Relaxed surfaces of Sc5Ir4Au2Na (P4/mmm)

Miller indices refer to the conventional cell with roughly a = 3.2 Å, c = 20.6 Å. A slab's termination, or an adsorbate's site, needn't be the most stable one. Unless it was free, the lattice is the bulk crystal's, which may come from another functional.

A (001) slab (4 Au, 8 Ir, 2 Na and 10 Sc atoms), relaxed in r2SCAN:
24
Lattice="4.5053 0 0 0 4.5053 0 0 0 35.8362" pbc="T T F"
Na 0 0 7.671
Au 2.253 0 9.602
Au 0 2.253 9.602
Sc 2.253 2.253 11.338
Sc 0 0 11.36
Ir 2.253 0 12.983
Ir 0 2.253 12.983
Sc 2.253 2.253 14.648
Sc 0 0 14.651
Ir 2.253 0 16.28
Ir 0 2.253 16.28
Sc 0 0 17.919
Sc 2.253 2.253 17.918
Ir 2.253 0 19.556
Ir 0 2.253 19.556
Sc 0 0 21.188
Sc 2.253 2.253 21.185
Ir 2.253 0 22.854
Ir 0 2.253 22.854
Sc 0 0 24.498
Sc 2.253 2.253 24.476
Au 2.253 0 26.234
Au 0 2.253 26.234
Na 2.253 2.253 28.165

A (110) slab (10 Au, 20 Ir, 5 Na and 25 Sc atoms), relaxed in r2SCAN:
60
Lattice="4.5053 0 0 0 20.9362 0 0 0 23.9106" pbc="T T F"
Na 0 10.468 7.113
Sc 0 0 7.315
Sc 0 3.2 7.318
Sc 0 6.32 7.329
Sc 0 14.616 7.329
Sc 0 17.736 7.318
Au 2.253 8.122 7.512
Au 2.253 12.814 7.512
Ir 2.253 1.6 7.567
Ir 2.253 4.843 7.607
Ir 2.253 16.094 7.607
Ir 2.253 19.337 7.567
Au 0 8.221 9.578
Na 2.253 10.468 9.582
Au 0 12.715 9.578
Sc 2.253 0 9.667
Ir 0 1.61 9.683
Sc 2.253 3.207 9.676
Ir 0 4.858 9.707
Sc 2.253 6.439 9.687
Sc 2.253 14.497 9.687
Ir 0 16.078 9.707
Sc 2.253 17.729 9.676
Ir 0 19.326 9.683
Sc 0 0 11.955
Ir 2.253 1.612 11.955
Sc 0 3.226 11.955
Ir 2.253 4.885 11.955
Sc 0 6.506 11.955
Au 2.253 8.274 11.955
Na 0 10.468 11.955
Au 2.253 12.662 11.955
Sc 0 14.43 11.955
Ir 2.253 16.051 11.955
Sc 0 17.71 11.955
Ir 2.253 19.325 11.955
Sc 2.253 0 14.243
Ir 0 1.61 14.228
Sc 2.253 3.207 14.234
Ir 0 4.858 14.203
Sc 2.253 6.439 14.224
Sc 2.253 14.497 14.224
Ir 0 16.078 14.203
Sc 2.253 17.729 14.234
Ir 0 19.326 14.228
Au 0 8.221 14.333
Na 2.253 10.468 14.328
Au 0 12.715 14.333
Ir 2.253 1.6 16.344
Ir 2.253 4.843 16.303
Ir 2.253 16.094 16.303
Ir 2.253 19.337 16.344
Au 2.253 8.122 16.399
Au 2.253 12.814 16.399
Sc 0 0 16.595
Sc 0 3.2 16.592
Sc 0 6.32 16.582
Sc 0 14.616 16.582
Sc 0 17.736 16.592
Na 0 10.468 16.797

A (216) slab (16 Au, 32 Ir, 8 Na and 40 Sc atoms), relaxed in r2SCAN:
96
Lattice="7.1235 0 0 -2.8494 22.6141 0 0 0 24.447" pbc="T T F"
Na 0.179 12.204 7.269
Au 1.999 14.884 7.494
Sc 4.198 16.815 7.486
Sc 2.916 7.811 7.646
Sc 1.367 0.859 7.657
Sc 5.658 4.396 7.667
Au 4.822 10.088 7.73
Sc 1.385 19.946 7.685
Ir 3.511 2.679 7.885
Ir 0.742 6.328 7.896
Ir 3.492 21.752 7.927
Ir -0.712 18.193 7.961
Na 4.152 12.941 8.542
Au -0.801 15.248 8.545
Sc -0.135 8.521 8.764
Au 2.077 10.381 8.79
Sc 5.594 1.435 8.872
Ir 0.58 3.182 8.926
Sc 2.757 4.948 8.867
Sc -1.517 20.524 8.897
Ir 0.577 22.249 8.934
Ir 4.886 6.739 8.98
Sc 1.363 17.062 8.969
Ir 3.443 18.745 9.031
Au -0.726 11.136 10.108
Na 1.383 13.48 10.122
Au 3.589 15.721 10.097
Ir 2.126 7.444 10.249
Sc 4.262 9.139 10.236
Ir 0.696 0.312 10.262
Sc 2.824 2.069 10.267
Ir 4.974 3.848 10.252
Sc -0.012 5.609 10.256
Sc -1.448 17.591 10.32
Ir 0.698 19.382 10.343
Sc 2.818 21.168 10.317
Au 3.549 11.681 11.411
Na -1.456 13.991 11.448
Sc -0.013 2.661 11.531
Sc 4.257 6.189 11.537
Ir -0.706 8.03 11.499
Sc 1.397 9.763 11.479
Ir 4.979 0.914 11.579
Ir 2.141 4.442 11.561
Au 0.716 16.286 11.647
Sc 2.846 18.167 11.621
Ir -2.14 19.937 11.617
Sc -0.019 21.743 11.556
Ir 3.564 8.601 12.83
Sc 5.702 10.371 12.826
Au 0.708 12.252 12.8
Ir 2.134 1.482 12.886
Sc 4.287 3.263 12.916
Ir 6.418 5.01 12.868
Sc 1.444 6.795 12.891
Ir 2.131 20.508 12.948
Sc 4.291 22.349 12.91
Na 2.881 14.547 12.999
Au -2.124 16.857 13.036
Sc 0.028 18.775 12.968
Sc 5.73 7.37 14.13
Ir 0.727 9.156 14.104
Sc 2.872 10.947 14.127
Sc 4.286 0.315 14.191
Ir 6.423 2.076 14.195
Sc 1.45 3.855 14.18
Ir 3.578 5.612 14.185
Sc 4.286 19.4 14.211
Ir -0.701 21.094 14.198
Na 0.042 15.058 14.325
Au 2.151 17.402 14.339
Au 4.959 12.817 14.35
Ir 5.105 9.793 15.416
Ir 3.694 2.742 15.521
Ir 0.847 6.289 15.513
Sc 0.062 11.476 15.478
Ir 3.662 21.799 15.467
Sc 1.518 0.976 15.58
Sc 5.804 4.489 15.575
Sc 2.942 8.014 15.55
Au -0.652 18.157 15.657
Sc 1.559 20.017 15.683
Au 2.226 13.29 15.902
Na 4.396 15.597 15.905
Ir 5.056 6.786 16.52
Ir 2.137 10.345 16.486
Ir 0.763 3.245 16.562
Ir 0.683 22.21 16.551
Au 3.726 18.45 16.717
Sc 5.739 1.528 16.78
Sc 2.907 5.065 16.79
Sc 0.04 8.592 16.762
Sc -1.491 20.727 16.801
Sc 4.35 11.723 16.961
Au -0.575 13.654 16.953
Na 1.246 16.334 17.178

A (112) slab (10 Au, 20 Ir, 5 Na and 25 Sc atoms), relaxed in r2SCAN:
60
Lattice="4.5053 0 0 0 21.4154 0 0 0 27.2119" pbc="T T F"
Au 0 12.238 7.544
Sc 2.253 13.952 7.743
Ir 0 15.329 8.322
Sc 2.253 16.974 8.387
Na 0 9.522 8.926
Ir 0 18.47 8.977
Sc 2.253 20.082 9.072
Au 2.253 11.581 9.567
Ir 0 0.168 9.66
Sc 2.253 1.793 9.764
Sc 0 13.294 10.026
Ir 0 3.339 10.4
Sc 2.253 4.853 10.444
Ir 2.253 14.817 10.371
Sc 0 16.434 10.701
Au 0 6.597 10.924
Ir 2.253 17.982 11.043
Na 2.253 8.826 11.351
Sc 0 19.557 11.371
Ir 2.253 21.122 11.726
Au 0 10.972 11.818
Sc 0 1.271 12.059
Sc 2.253 12.715 12.224
Ir 2.253 2.875 12.447
Ir 0 14.288 12.571
Sc 0 4.432 12.761
Sc 2.253 15.903 12.924
Au 2.253 6.163 13.078
Ir 0 17.476 13.266
Na 0 8.338 13.606
Sc 2.253 19.046 13.606
Ir 0 20.616 13.946
Au 2.253 10.514 14.134
Sc 2.253 0.773 14.288
Sc 0 12.245 14.451
Ir 0 2.388 14.64
Ir 2.253 13.801 14.765
Sc 2.253 3.962 14.988
Sc 0 15.405 15.153
Au 0 5.704 15.394
Ir 2.253 16.97 15.486
Sc 0 18.535 15.841
Na 2.253 7.85 15.861
Ir 2.253 20.11 16.168
Au 0 10.079 16.288
Sc 0 0.242 16.511
Ir 2.253 1.859 16.841
Sc 2.253 11.823 16.768
Ir 0 13.337 16.812
Sc 0 3.382 17.186
Sc 2.253 14.884 17.448
Au 2.253 5.095 17.645
Ir 0 16.508 17.552
Sc 2.253 18.009 18.14
Ir 0 19.622 18.235
Na 0 7.155 18.286
Sc 2.253 21.118 18.825
Ir 0 1.348 18.89
Sc 2.253 2.725 19.469
Au 0 4.439 19.668

A (218) slab (18 Au, 36 Ir, 9 Na and 45 Sc atoms), relaxed in r2SCAN with the first 42 atoms held:
108
Lattice="7.1235 0 0 -1.4247 23.8376 0 0 0 26.6153" pbc="T T F"
Au 3.562 15.827 11.204
Ir 3.562 0.779 11.286
Sc 1.425 13.939 11.421
Sc 0 22.841 11.441
Ir -0.712 12.164 11.576
Sc 4.274 10.362 11.746
Au 4.986 20.953 11.658
Ir 2.137 8.59 11.9
Sc 0 6.812 12.056
Na 2.849 18.731 12.056
Ir 4.986 5.034 12.213
Sc 2.849 3.262 12.367
Ir 0.712 1.46 12.537
Au 0.712 16.508 12.455
Sc 5.699 14.62 12.672
Sc 4.274 23.523 12.692
Ir 3.562 12.845 12.827
Au 2.137 21.634 12.909
Sc 1.425 11.043 12.997
Ir 6.411 9.271 13.151
Sc 4.274 7.493 13.308
Na 0 19.412 13.308
Ir 2.137 5.715 13.464
Sc 0 3.944 13.618
Au 4.986 17.19 13.706
Ir 4.986 2.141 13.788
Sc 2.849 0.366 13.943
Sc 2.849 15.301 13.923
Ir 0.712 13.527 14.078
Sc 5.699 11.724 14.249
Au -0.712 22.316 14.16
Ir 3.562 9.952 14.402
Sc 1.425 8.174 14.559
Na 4.274 20.093 14.559
Ir 6.411 6.397 14.716
Sc 4.274 4.625 14.869
Ir 2.137 2.822 15.039
Au 2.137 17.871 14.958
Sc 0 1.048 15.195
Sc 0 15.983 15.175
Ir 4.986 14.208 15.33
Au 3.562 22.997 15.411
Au 4.816 13.719 7.589
Sc 2.917 11.584 7.729
Sc 5.684 8.215 8.03
Ir 0.76 10.143 8.106
Na 4.361 16.566 8.126
Sc 1.403 4.662 8.33
Ir 3.569 6.544 8.427
Sc 4.265 1.097 8.637
Au 2.089 14.292 8.705
Ir 6.396 2.997 8.754
Sc -0.105 12.405 8.808
Sc 5.711 21.635 8.85
Ir 0.705 23.21 9.058
Sc 2.778 8.865 9.199
Ir 4.903 10.656 9.154
Au 3.633 19.596 9.275
Ir 0.608 7.102 9.397
Na 1.383 17.29 9.368
Sc 5.627 5.356 9.497
Ir 3.456 3.532 9.687
Sc 1.355 1.805 9.794
Au -0.711 15.073 9.905
Sc 2.801 22.137 10.126
Ir 4.887 23.822 10.059
Sc 4.256 13.173 10.182
Au 0.673 20.279 10.253
Ir 2.129 11.478 10.36
Sc -0.006 9.635 10.505
Ir 4.992 7.884 10.669
Sc 2.833 6.087 10.815
Na 5.713 18.042 10.802
Ir 0.716 4.335 10.976
Sc 5.676 2.559 11.133
Sc 2.872 12.427 15.482
Ir 0.709 10.652 15.639
Sc 5.715 8.899 15.801
Na 1.411 20.782 15.813
Ir 3.557 7.102 15.946
Sc 1.431 5.352 16.11
Ir 6.42 3.509 16.255
Sc 4.292 1.813 16.434
Au -0.673 18.545 16.363
Sc 4.323 16.687 16.489
Ir 2.237 15.002 16.556
Au 0.711 23.751 16.71
Sc 0.07 13.181 16.821
Ir 5.092 11.454 16.929
Sc 2.921 9.631 17.119
Ir 0.817 7.885 17.218
Na 5.74 21.534 17.247
Au 3.49 19.228 17.341
Sc 5.77 6.121 17.416
Ir 3.645 4.33 17.462
Ir -0.705 15.614 17.558
Sc 1.529 2.581 17.807
Sc 1.412 17.189 17.766
Au 6.46 0.694 17.911
Ir 2.152 11.99 17.861
Sc 4.283 13.889 17.978
Ir 4.979 8.442 18.188
Sc 0.022 10.324 18.286
Ir 0.665 4.844 18.509
Na 2.763 22.258 18.49
Sc 2.864 6.772 18.585
Sc 5.632 3.403 18.886
Au 3.733 1.268 19.026

A (217) slab (16 Au, 32 Ir, 8 Na and 40 Sc atoms), relaxed in r2SCAN with the first 38 atoms held:
96
Lattice="7.1235 0 0 1.4247 23.1901 0 0 0 24.9115" pbc="T T F"
Sc 1.425 7.237 10.547
Ir 3.562 9.047 10.475
Ir 6.411 5.46 10.605
Ir 2.137 1.893 10.726
Sc 4.274 3.676 10.666
Sc 7.124 0.115 10.784
Sc 4.274 19.715 10.916
Ir 6.411 21.496 10.857
Au 2.137 17.818 11.03
Na 7.124 15.578 11.309
Au 4.986 13.337 11.587
Sc 2.849 11.44 11.702
Sc 5.699 7.85 11.833
Ir 0.712 9.659 11.761
Ir 3.562 6.073 11.891
Ir 6.411 2.505 12.012
Sc 1.425 4.289 11.952
Sc 4.274 0.728 12.07
Ir 3.562 22.109 12.143
Sc 1.425 20.328 12.202
Au 6.411 18.431 12.317
Na 4.274 16.19 12.595
Au 2.137 13.95 12.873
Ir 4.986 10.272 13.047
Sc 7.124 12.052 12.988
Sc 2.849 8.463 13.12
Sc 5.699 4.902 13.238
Ir 0.712 6.685 13.177
Ir 3.562 3.118 13.299
Sc 1.425 1.34 13.356
Ir 7.836 22.721 13.429
Sc 5.699 20.941 13.488
Au 3.562 19.044 13.603
Na 1.425 16.803 13.881
Au 6.411 14.562 14.159
Ir 2.137 10.885 14.333
Sc 4.274 12.665 14.274
Sc 7.124 9.076 14.406
Na 1.53 13.33 7.249
Sc 4.339 9.3 7.857
Au 6.244 11.505 7.853
Sc 7.104 5.905 8.013
Sc 2.816 2.361 8.12
Ir 2.169 7.839 8.162
Sc 7.116 21.971 8.234
Ir 4.963 4.201 8.274
Sc 2.855 18.674 8.265
Ir 0.668 0.648 8.405
Na 5.656 14.348 8.565
Au 7.91 16.624 8.559
Ir 4.99 20.225 8.552
Au 3.521 11.898 8.949
Sc 1.307 10.058 8.994
Sc 4.188 6.495 9.189
Ir 6.312 8.302 9.245
Sc 7.036 2.974 9.305
Ir 2.014 4.733 9.324
Ir 4.867 1.153 9.42
Sc 4.195 22.612 9.414
Au 4.933 17.231 9.583
Sc 7.073 19.089 9.566
Ir 2.038 20.768 9.6
Na 2.839 14.922 9.983
Au 7.839 12.684 10.234
Sc 5.692 10.736 10.431
Sc 2.869 5.56 14.519
Ir 4.987 7.316 14.47
Sc 5.712 2.008 14.63
Ir 0.716 3.768 14.58
Ir 3.573 0.162 14.685
Sc 2.869 21.646 14.759
Au 7.837 19.727 14.939
Na 5.727 17.506 15.425
Ir 6.508 11.595 15.593
Sc 1.477 13.26 15.605
Au 3.615 15.142 15.663
Ir 2.257 8.049 15.773
Sc 4.351 9.772 15.779
Ir 0.811 0.923 15.933
Ir 5.112 4.484 15.874
Sc 7.214 6.232 15.886
Sc 2.936 2.721 15.985
Au 5.028 20.469 16.19
Sc 7.235 22.347 16.169
Ir 3.556 12.148 16.642
Au 7.828 15.632 16.641
Ir 6.459 8.559 16.791
Na 2.646 18.073 16.787
Ir 2.174 5.016 16.91
Sc 5.704 13.669 16.937
Ir 4.957 1.379 17.004
Sc 1.434 10.402 16.97
Sc 4.315 6.846 17.085
Sc 7.156 3.306 17.178
Au 2.319 20.964 17.315
Sc 4.214 23.114 17.302

A (111) slab (10 Au, 20 Ir, 5 Na and 25 Sc atoms), relaxed in r2SCAN with the first 22 atoms held:
60
Lattice="4.5053 0 0 2.2527 21.057 0 0 0 25.8694" pbc="T T F"
Sc 2.253 2.524 10.93
Ir 4.505 4.179 11.108
Sc 2.253 5.803 11.283
Au 4.505 7.555 11.471
Na 2.253 9.685 11.7
Au 4.505 11.815 11.929
Sc 2.253 13.567 12.118
Ir 4.505 15.191 12.293
Sc 2.253 16.846 12.471
Ir 4.505 18.466 12.645
Sc 2.253 20.093 12.82
Ir 2.253 0.663 12.995
Sc 4.505 2.283 13.17
Ir 2.253 3.938 13.348
Sc 4.505 5.562 13.522
Au 2.253 7.314 13.711
Na 4.505 9.444 13.94
Au 2.253 11.574 14.169
Sc 4.505 13.326 14.358
Ir 2.253 14.95 14.532
Sc 4.505 16.605 14.71
Ir 2.253 18.225 14.885
Au 4.504 12.633 7.531
Sc 2.252 14.372 7.552
Sc 2.254 17.457 7.873
Ir 4.505 15.809 7.982
Sc 2.254 20.636 8.232
Ir 4.507 19.017 8.307
Sc 4.506 2.765 8.584
Ir 2.254 1.143 8.661
Sc 4.505 5.876 8.936
Na 4.505 9.932 9.015
Ir 2.253 4.377 9.057
Au 2.252 7.656 9.298
Au 2.255 12.19 9.588
Sc 4.506 13.95 9.881
Ir 2.253 15.511 10.064
Sc 4.506 17.164 10.22
Ir 2.254 18.75 10.402
Sc 4.506 20.366 10.565
Ir 4.506 0.917 10.753
Sc 4.505 19.83 15.079
Ir 4.504 0.391 15.239
Sc 2.252 1.981 15.424
Ir 4.505 3.634 15.574
Sc 2.252 5.195 15.763
Au 4.503 6.952 16.062
Na 2.253 9.198 16.257
Au 4.507 11.443 16.457
Ir 4.505 14.725 16.58
Sc 2.253 13.219 16.702
Sc 2.252 16.354 17.044
Ir 4.505 17.99 16.974
Ir 2.251 0.143 17.336
Sc 2.252 19.566 17.404
Ir 2.253 3.386 17.66
Sc 4.504 1.708 17.759
Sc 4.506 4.812 18.101
Au 2.253 6.614 18.132
Na 4.505 8.669 18.651

A (217) slab (16 Au, 32 Ir, 8 Na and 40 Sc atoms), relaxed in r2SCAN with the first 37 atoms held:
96
Lattice="7.1235 0 0 1.4247 23.1901 0 0 0 25.9194" pbc="T T F"
Na 1.425 16.803 11.03
Au 6.411 14.562 11.309
Sc 4.274 12.665 11.423
Ir 2.137 10.885 11.482
Ir 4.986 7.298 11.613
Sc 7.124 9.076 11.555
Ir 0.712 3.731 11.734
Sc 2.849 5.514 11.673
Sc 5.699 1.953 11.792
Ir 3.562 0.144 11.865
Sc 2.849 21.554 11.924
Au 7.836 19.656 12.038
Na 5.699 17.416 12.317
Au 3.562 15.175 12.595
Sc 1.425 13.278 12.71
Sc 4.274 9.688 12.841
Ir 6.411 11.497 12.769
Ir 2.137 7.911 12.899
Ir 4.986 4.343 13.02
Sc 7.124 6.127 12.96
Sc 2.849 2.566 13.078
Ir 0.712 0.757 13.151
Sc 7.124 22.166 13.21
Au 4.986 20.269 13.325
Na 2.849 18.028 13.603
Au 7.836 15.788 13.881
Sc 5.699 13.89 13.996
Sc 1.425 10.301 14.128
Ir 3.562 12.11 14.055
Sc 4.274 6.74 14.246
Ir 6.411 8.523 14.185
Ir 2.137 4.956 14.307
Ir 4.986 1.369 14.437
Sc 7.124 3.178 14.364
Sc 4.274 22.779 14.496
Au 2.137 20.882 14.611
Na 7.124 18.641 14.889
Sc 5.774 10.499 7.608
Au 7.671 12.649 7.587
Sc 1.413 7.149 7.747
Ir 3.631 9.057 7.902
Ir 6.571 5.431 8.04
Na 7.205 15.459 8.276
Sc 2.745 11.256 8.733
Au 4.942 13.146 8.725
Sc 5.632 7.687 8.921
Sc 1.466 4.154 9.046
Ir 0.622 9.5 8.992
Ir 3.393 6.016 9.119
Sc 4.285 0.65 9.223
Sc 1.425 20.519 9.284
Ir 6.307 2.483 9.373
Na 4.232 16.114 9.556
Au 6.46 18.451 9.59
Ir 3.561 22.074 9.562
Au 2.141 13.88 9.969
Sc 7.107 11.961 10.147
Ir 4.977 10.256 10.232
Sc 2.839 8.407 10.284
Sc 1.334 1.265 10.427
Sc 5.62 4.817 10.356
Ir 0.694 6.623 10.359
Ir 3.475 2.984 10.463
Au 3.536 19.08 10.561
Sc 5.654 20.954 10.573
Ir 7.748 22.631 10.599
Ir 7.902 12.828 15.294
Sc 2.892 14.519 15.332
Au 5.017 16.375 15.356
Sc 1.451 7.388 15.487
Ir 3.627 9.222 15.533
Sc 5.772 10.994 15.541
Sc 4.285 3.843 15.638
Ir 6.41 5.616 15.586
Ir 2.146 2.003 15.697
Sc 0.018 0.3 15.776
Au 6.41 21.571 15.947
Au 2.071 17.003 16.337
Ir 4.973 13.395 16.356
Na 4.315 19.34 16.357
Sc 7.112 14.928 16.649
Ir 0.906 9.763 16.66
Sc 2.784 11.676 16.693
Sc 5.778 8.092 16.839
Ir 6.506 2.77 16.941
Ir 3.675 6.335 16.859
Sc 1.503 4.568 17.006
Sc 4.385 1.003 17.185
Au 3.612 22.306 17.196
Na 1.345 20.008 17.644
Ir 0.652 6.852 17.912
Ir 3.524 3.224 18.015
Sc 2.73 8.516 18.049
Sc 5.7 5.157 18.197
Sc 1.365 1.766 18.311
Au 8.01 22.819 18.341

A (215) slab (16 Au, 32 Ir, 8 Na and 40 Sc atoms), relaxed in r2SCAN with the first 37 atoms held:
96
Lattice="7.1235 0 0 0 22.1149 0 0 0 25.5429" pbc="T T F"
Sc 2.849 8.049 10.731
Au 4.986 9.947 10.838
Na 0 12.205 10.822
Au 2.137 14.463 10.806
Sc 4.274 16.36 10.913
Ir 6.411 18.136 11.061
Sc 1.425 19.941 11.2
Ir 3.562 21.713 11.349
Sc 5.699 1.377 11.496
Ir 0.712 3.155 11.644
Sc 2.849 4.928 11.793
Ir 4.986 6.733 11.931
Sc 0 8.508 12.08
Au 2.137 10.406 12.186
Na 4.274 12.664 12.171
Au 6.411 14.922 12.155
Sc 1.425 16.819 12.262
Ir 3.562 18.594 12.41
Sc 5.699 20.4 12.548
Ir 0.712 0.057 12.698
Sc 2.849 1.836 12.845
Ir 4.986 3.614 12.992
Sc 0 5.387 13.142
Ir 2.137 7.192 13.28
Sc 4.274 8.967 13.428
Au 6.411 10.865 13.535
Na 1.425 13.123 13.519
Au 3.562 15.38 13.504
Sc 5.699 17.278 13.61
Ir 0.712 19.053 13.759
Sc 2.849 20.859 13.897
Ir 4.986 0.516 14.047
Sc 0 2.295 14.194
Ir 2.137 4.073 14.341
Sc 4.274 5.845 14.491
Ir 6.411 7.651 14.629
Sc 1.425 9.426 14.777
Sc 0.125 0.076 7.514
Sc 4.277 3.437 7.77
Ir 2.199 1.722 7.851
Na 5.888 11.129 7.884
Sc 1.492 6.847 8.05
Sc 2.843 15.689 8.147
Ir 6.453 5.352 8.172
Au 0.685 13.694 8.197
Au 3.432 9.032 8.257
Sc 0.064 18.892 8.488
Ir 4.997 17.148 8.626
Ir 1.944 20.783 8.745
Sc 4.196 0.353 8.763
Ir 6.303 2.103 8.955
Sc 1.348 3.889 9.014
Au 4.943 14.075 9.208
Ir 3.468 5.686 9.295
Sc 5.584 7.457 9.256
Na 2.782 11.766 9.254
Au 0.648 9.311 9.407
Sc 7.076 15.925 9.534
Sc 4.203 19.431 9.715
Ir 2.074 17.588 9.751
Ir 6.349 21.187 9.929
Sc 1.401 0.887 10.189
Ir 3.565 2.667 10.297
Sc 5.692 4.438 10.453
Ir 0.718 6.293 10.61
Na 5.732 13.605 14.94
Au 0.707 15.876 14.939
Sc 2.854 17.825 14.949
Au 3.533 11.293 15.013
Ir 4.993 19.514 15.077
Sc 0.01 21.364 15.238
Ir 2.155 1.031 15.37
Sc 4.352 2.828 15.584
Ir 6.494 4.657 15.687
Sc 1.511 6.358 15.924
Ir 3.649 8.168 15.97
Sc 5.751 9.828 16.173
Au 5.036 16.502 16.287
Ir 2.228 20.117 16.395
Au 0.765 11.686 16.502
Na 2.919 14.01 16.459
Sc 0.11 18.345 16.453
Ir 6.577 1.486 16.671
Sc 4.34 21.915 16.673
Ir 3.664 5.03 16.832
Sc 1.381 3.329 16.961
Ir 0.716 8.607 17.067
Sc 5.693 6.821 17.201
Au 2.277 16.756 17.409
Au 5.053 12.073 17.518
Ir 6.339 20.433 17.528
Sc 2.868 10.054 17.571
Sc 4.193 18.955 17.658
Ir 3.401 1.94 17.809
Na 6.924 14.682 17.846
Sc 1.434 0.202 17.9

A (215) slab (16 Au, 32 Ir, 8 Na and 40 Sc atoms), relaxed in r2SCAN with the first 37 atoms held:
96
Lattice="7.1235 0 0 0 22.1149 0 0 0 25.5407" pbc="T T F"
Ir 2.137 7.192 10.73
Sc 4.274 8.967 10.878
Au 6.411 10.865 10.985
Na 1.425 13.123 10.969
Au 3.562 15.38 10.953
Sc 5.699 17.278 11.06
Ir 0.712 19.053 11.209
Sc 2.849 20.859 11.347
Ir 4.986 0.516 11.496
Sc 0 2.295 11.644
Ir 2.137 4.073 11.791
Sc 4.274 5.845 11.94
Ir 6.411 7.651 12.079
Sc 1.425 9.426 12.227
Au 3.562 11.324 12.334
Na 5.699 13.581 12.318
Au 0.712 15.839 12.302
Sc 2.849 17.737 12.409
Ir 4.986 19.512 12.557
Sc 0 21.318 12.696
Ir 2.137 0.975 12.845
Sc 4.274 2.754 12.992
Ir 6.411 4.532 13.14
Sc 1.425 6.304 13.289
Ir 3.562 8.11 13.427
Sc 5.699 9.885 13.576
Au 0.712 11.783 13.683
Na 2.849 14.04 13.667
Au 4.986 16.298 13.651
Sc 0 18.196 13.758
Ir 2.137 19.971 13.906
Sc 4.274 21.776 14.044
Ir 6.411 1.434 14.194
Sc 1.425 3.212 14.341
Ir 3.562 4.991 14.488
Sc 5.699 6.763 14.638
Ir 0.712 8.569 14.776
Sc 1.402 0.859 7.626
Ir 6.572 21.238 7.735
Sc 5.688 4.368 7.92
Ir 3.585 2.674 7.992
Na 0.187 12.061 8.04
Sc 2.915 7.765 8.187
Ir 0.747 6.271 8.307
Sc 4.321 16.587 8.318
Au 4.857 9.949 8.405
Au 2.119 14.613 8.366
Sc 1.491 19.85 8.559
Ir 6.369 18.134 8.746
Sc 5.63 1.292 8.86
Ir 3.396 21.69 8.871
Ir 0.598 3.041 9.096
Sc 2.769 4.811 9.163
Ir 4.89 6.609 9.437
Sc 7.009 8.373 9.4
Na 4.212 12.678 9.41
Au 6.382 14.959 9.429
Au 2.073 10.226 9.555
Sc 1.346 16.873 9.644
Ir 3.499 18.485 9.905
Sc 5.627 20.357 9.953
Ir 0.693 0.015 10.173
Sc 2.828 1.801 10.3
Ir 4.986 3.59 10.451
Sc 7.114 5.354 10.596
Sc 2.86 10.339 14.92
Na 0.036 14.53 15.089
Au 2.123 16.806 15.096
Sc 4.278 18.74 15.096
Au 4.959 12.215 15.163
Ir 6.411 20.435 15.229
Sc 1.432 0.156 15.344
Ir 3.616 1.961 15.605
Sc 5.778 3.748 15.821
Ir 0.803 5.56 15.845
Sc 2.924 7.295 16.064
Ir 5.086 9.113 16.115
Sc 0.06 10.769 16.319
Au 6.461 17.436 16.444
Ir 3.643 21.052 16.532
Au 2.202 12.616 16.635
Na 4.35 14.943 16.611
Sc 1.529 19.277 16.611
Sc 5.768 0.738 16.77
Ir 0.903 2.371 16.795
Ir 5.024 5.966 16.937
Sc 2.816 4.263 17.044
Ir 2.139 9.543 17.218
Sc 0.015 7.765 17.336
Au 3.7 17.686 17.562
Sc 4.294 10.991 17.724
Au 6.478 13.005 17.671
Ir 0.591 21.386 17.674
Sc 5.602 19.892 17.813
Sc 2.701 0.968 18.006
Na 1.226 15.608 17.991

A (214) slab (16 Au, 32 Ir, 8 Na and 40 Sc atoms), relaxed in r2SCAN:
96
Lattice="7.1235 0 0 2.8494 21.6979 0 0 0 25.7381" pbc="T T F"
Sc 5.836 20.161 7.628
Ir 2.319 6.708 7.707
Sc 4.361 8.254 7.652
Na 8.758 12.541 7.791
Sc 7.122 1.779 8.031
Au 6.304 10.413 8.027
Ir 5.023 0.058 8.068
Au 3.519 15.097 8.359
Ir 2.058 3.542 8.508
Sc 4.324 5.192 8.455
Sc 5.824 16.913 8.48
Ir 6.291 7.061 8.893
Sc 1.336 8.744 8.856
Ir 7.663 18.674 8.863
Sc 2.766 20.363 8.864
Au 3.529 10.594 9.147
Ir 2.026 0.366 9.176
Na 5.638 13.099 9.195
Sc 4.168 2.157 9.339
Au 7.892 15.356 9.532
Ir 6.331 3.841 9.663
Sc 2.766 17.373 9.668
Sc 1.353 5.651 9.871
Ir 4.914 18.991 9.995
Ir 3.544 7.461 10.18
Sc 5.706 9.168 10.404
Sc 7.092 20.804 10.385
Ir 6.397 0.835 10.558
Au 7.826 11.136 10.56
Sc 1.402 2.585 10.81
Na 2.843 13.374 10.822
Au 4.928 15.814 10.948
Ir 3.553 4.347 11.044
Sc 7.103 17.651 11.245
Sc 5.688 6.062 11.278
Ir 7.855 7.893 11.526
Ir 9.246 19.386 11.466
Sc 2.83 9.619 11.722
Sc 4.242 21.175 11.677
Ir 3.546 1.25 11.945
Au 5.014 11.503 11.935
Sc 5.684 2.977 12.146
Na 7.089 13.853 12.114
Au 2.163 16.165 12.271
Ir 0.719 4.745 12.431
Sc 2.846 6.476 12.64
Sc 4.248 18.059 12.564
Ir 4.998 8.275 12.88
Ir 6.4 19.784 12.858
Sc 8.551 21.583 13.099
Sc 7.149 10.001 13.174
Ir 0.706 1.616 13.307
Au 2.111 11.894 13.467
Sc 2.865 3.384 13.592
Na 4.309 14.206 13.624
Ir 5.002 5.111 13.793
Au 6.384 16.556 13.803
Sc 8.568 18.44 14.016
Sc 7.155 6.884 14.061
Ir 3.543 20.167 14.212
Ir 2.151 8.673 14.272
Sc 2.86 0.299 14.46
Sc 4.295 10.408 14.494
Ir 4.995 2.015 14.694
Au 6.469 12.245 14.79
Sc 7.146 3.777 14.928
Na 8.554 14.685 14.916
Ir 2.151 5.526 15.18
Au 3.572 16.924 15.178
Sc 5.692 18.891 15.334
Sc 4.306 7.255 15.353
Ir 7.853 20.598 15.558
Ir 6.484 9.068 15.743
Sc 7.195 0.71 15.867
Ir 2.218 2.52 16.075
Sc 1.508 10.686 16.07
Au 3.505 12.703 16.206
Sc 4.38 4.204 16.399
Na 5.76 14.96 16.543
Ir 6.522 5.995 16.562
Au 7.869 17.465 16.591
Ir 5.107 20.998 16.845
Sc 1.508 7.696 16.875
Ir 3.734 9.385 16.875
Sc 2.939 19.315 16.882
Ir 6.491 2.819 17.231
Sc 4.225 1.169 17.283
Sc 5.574 11.146 17.258
Au 7.879 12.962 17.379
Sc 1.426 4.582 17.707
Ir 3.525 6.303 17.67
Au 5.094 17.646 17.711
Na 2.64 15.518 17.947
Ir 9.079 21.351 18.032
Sc 5.561 7.898 18.11
Sc 7.036 19.805 18.086
